Relaxed structures: AlAs0.5625P0.4375/Al0.625Ga0.375As0.9375P0.0625 on GaAs(001)

Each layer is strained to the substrate's lattice, and an alloy is one quasirandom cell.

A superlattice of the two layers (Al39As37Ga9P11), relaxed in r2SCAN:
96
Lattice="7.9917 0 0 0 7.9917 0 0 0 33.424" pbc="T T T"
Al 4.007 3.994 0.626
Al 7.982 4.006 0.639
Al 4.037 0.001 0.682
Al 7.95 7.981 0.695
As 2.005 4.005 2.046
As 5.988 4.003 2.048
As 2.004 7.982 2.065
P 5.987 7.982 2.052
Al 5.991 1.956 3.4
Al 5.955 6.033 3.431
Al 1.999 2 3.457
Al 2.04 5.992 3.49
As 4.018 1.993 4.841
As 7.968 1.993 4.841
P 4.02 5.999 4.823
As 7.97 5.998 4.836
Al 4.048 4.047 6.197
Al 7.938 3.999 6.247
Al 4.041 7.94 6.204
Al 7.945 7.988 6.254
As 2.013 4.011 7.588
P 5.977 4.011 7.594
As 2.013 7.975 7.587
P 5.977 7.976 7.594
Al 5.945 1.998 8.895
Al 5.989 5.992 8.94
Al 2.047 1.992 8.973
Al 2 5.999 9.018
P 4.02 1.992 10.298
As 7.969 1.992 10.3
P 4.017 5.999 10.297
P 7.968 6 10.295
Al 4.006 3.998 11.603
Al 4.046 7.988 11.629
Al 7.982 4.046 11.651
Al 7.939 7.941 11.676
As 2.015 4.014 13.037
As 5.976 4.012 13.042
As 2.013 7.975 13.012
P 5.975 7.973 13.029
Al 1.996 1.984 14.413
Al 5.992 1.951 14.37
Al 5.938 6.038 14.427
Al 2.054 6.01 14.468
As 4.01 1.982 15.801
As 7.974 1.979 15.805
P 4.011 6.015 15.823
As 7.977 6.014 15.799
Ga 4.01 4.036 17.162
Al 7.981 4.002 17.182
Ga 4.038 7.957 17.215
Al 7.948 7.987 17.241
As 2.003 4.003 18.577
As 5.991 4.001 18.596
As 2.003 7.986 18.597
P 5.987 7.987 18.599
Al 2.01 2.001 19.99
Al 5.982 1.955 19.963
Al 2.003 5.992 20
Ga 5.991 6.037 19.973
As 4.003 1.993 21.404
As 7.985 1.994 21.385
As 4.002 5.999 21.407
As 7.988 5.999 21.401
Al 0 0.003 22.814
Al 3.996 0 22.821
Al 4.004 3.996 22.814
Al 7.986 3.994 22.807
As 1.997 0.003 24.227
As 5.995 0.001 24.226
As 1.998 3.993 24.227
As 5.996 3.994 24.226
Al 1.994 1.992 25.649
Ga 5.994 1.999 25.645
Ga 1.997 6 25.648
Ga 5.996 5.993 25.641
As 3.999 1.991 27.058
As 7.988 1.99 27.062
As 4.003 6 27.06
As 7.986 6 27.062
Ga 4.044 0.001 28.488
Al 0.001 3.996 28.454
Ga 3.998 3.995 28.461
Al 7.948 7.991 28.484
As 1.997 0.002 29.854
P 5.998 0.003 29.857
As 1.994 3.993 29.88
As 5.999 3.994 29.865
Al 5.997 1.952 31.236
Ga 5.992 6.041 31.226
Al 1.996 1.983 31.282
Al 2.003 6.008 31.27
As 4.012 1.978 32.666
As 7.977 1.978 32.683
As 4.009 6.013 32.667
As 7.982 6.013 32.665
